Relaxed structures: Al0.25Ga0.75As0.0625P0.625Sb0.3125/In0.3125Al0.6875As0.125P0.875 on GaAs(001)

Each layer is strained to the substrate's lattice, and an alloy is one quasirandom cell.

Bulk Al0.25Ga0.75As0.0625P0.625Sb0.3125, strained in its (001) plane (4 Al, 1 As, 12 Ga, 10 P and 5 Sb atoms), relaxed in r2SCAN+rVV10:
32
Lattice="7.9917 0 0 0 7.9917 0 0 0 11.339" pbc="T T T"
Ga 3.99 7.988 0.448
Al 7.978 7.801 0.569
Ga 3.975 4.035 0.722
Ga 0.012 4.089 0.872
P 2.042 4.061 2.134
P 5.944 4.058 2.134
Sb 2.033 7.967 2.131
Sb 5.938 7.958 2.138
Ga 2.128 2.174 3.512
Ga 5.855 2.155 3.528
Al 5.971 5.849 3.692
Ga 2.03 5.853 3.66
Sb 0.01 2.052 4.981
P 3.977 2.084 4.975
P 0.025 5.898 5.001
P 3.981 5.928 4.993
Ga 3.931 7.985 6.203
Ga 0.105 7.846 6.344
Ga 3.984 4.03 6.406
Ga 0.005 4.1 6.552
P 2.045 4.038 7.795
P 5.943 4.06 7.787
As 2.065 7.949 7.794
Sb 5.965 7.965 7.804
Ga 2.12 2.071 9.104
Ga 5.858 2.177 9.174
Al 2.035 5.913 9.24
Al 5.967 5.833 9.328
Sb 0.009 2.049 10.608
P 3.974 2.083 10.594
P 0.019 5.86 10.595
P 3.98 5.925 10.605

A superlattice of the two layers (21 Al, 4 As, 18 Ga, 9 In, 36 P and 8 Sb atoms), relaxed in r2SCAN:
96
Lattice="7.9917 0 0 0 7.9917 0 0 0 33.7452" pbc="T T T"
Ga 4.013 7.988 0.626
Al 7.96 7.98 0.569
Ga 7.963 4.009 0.828
Ga 4.018 4.011 0.867
P 2.002 4.041 2.144
P 5.985 4.025 2.221
Sb 1.988 7.959 2.185
Sb 5.994 7.976 2.24
Ga 2.116 2.17 3.552
Ga 5.866 2.151 3.631
Ga 1.987 5.831 3.68
Al 6.005 5.84 3.74
P 3.962 2.085 5.022
P 3.971 5.919 4.989
Sb 0.025 2.048 5.054
P 0.026 5.883 5.064
Ga 3.923 7.969 6.223
Ga 3.979 4.038 6.432
Ga 0.11 7.833 6.388
Ga 0.009 4.094 6.607
P 2.049 4.041 7.829
P 5.938 4.06 7.815
As 2.068 7.94 7.824
Sb 5.96 7.956 7.827
Ga 2.12 2.067 9.119
Ga 5.858 2.173 9.19
Al 2.031 5.913 9.263
Al 5.97 5.83 9.353
Sb 0.012 2.045 10.624
P 3.971 2.076 10.593
P 0.024 5.852 10.621
P 3.975 5.92 10.61
Ga 3.989 7.984 11.773
Al 7.981 7.798 11.921
Ga 3.962 4.025 12.046
Ga 0.027 4.079 12.238
P 5.916 4.053 13.44
P 2.072 4.044 13.504
Sb 5.924 7.949 13.457
Sb 2.048 7.973 13.463
Ga 5.826 2.154 14.818
Ga 2.168 2.146 14.888
Al 5.933 5.836 14.992
Ga 2.071 5.874 14.992
Sb 7.966 2.112 16.235
P 0.002 5.842 16.209
P 4.028 2.048 16.366
P 4.004 5.953 16.39
Al 4.01 4.015 17.748
In 7.962 7.845 17.73
Al 4.02 7.982 17.685
Al 7.98 4.138 17.804
P 1.997 4.022 19.019
P 2.104 -0.001 19.069
P 5.996 4.125 19.096
P 5.881 7.891 19.175
In 1.973 2.026 20.566
In 6.008 2.04 20.551
In 1.985 5.99 20.589
Al 6.011 5.978 20.565
As 4.105 5.885 22.037
P 7.885 5.996 22.047
P 7.978 2.002 22.134
P 3.997 2.117 22.053
Al 7.968 4.011 23.424
Al 7.929 7.98 23.403
In 4.042 0.042 23.458
Al 4.006 3.96 23.482
P 1.993 3.999 24.761
P 5.992 3.987 24.785
As 1.881 0 24.875
P 6.105 0.008 24.9
Al 6.007 2.028 26.146
Al 5.998 5.964 26.131
Al 1.992 2.072 26.178
Al 2 5.923 26.162
P 7.975 2.115 27.446
P 7.985 5.881 27.422
P 4.02 2 27.49
P 4.007 5.996 27.467
Al 4.022 4.012 28.799
Al 7.969 4.005 28.83
Al 4.015 7.979 28.831
In 7.98 7.989 28.828
P 2.002 3.988 30.048
P 5.992 4.085 30.15
P 2.1 0.021 30.202
P 5.9 7.912 30.281
In 1.968 5.944 31.626
Al 6.022 5.949 31.61
In 2.027 2.066 31.679
In 5.966 2.055 31.672
As 4.097 5.924 33.086
P 7.884 5.936 33.091
P 4 2.067 33.243
P 7.988 2.059 33.182
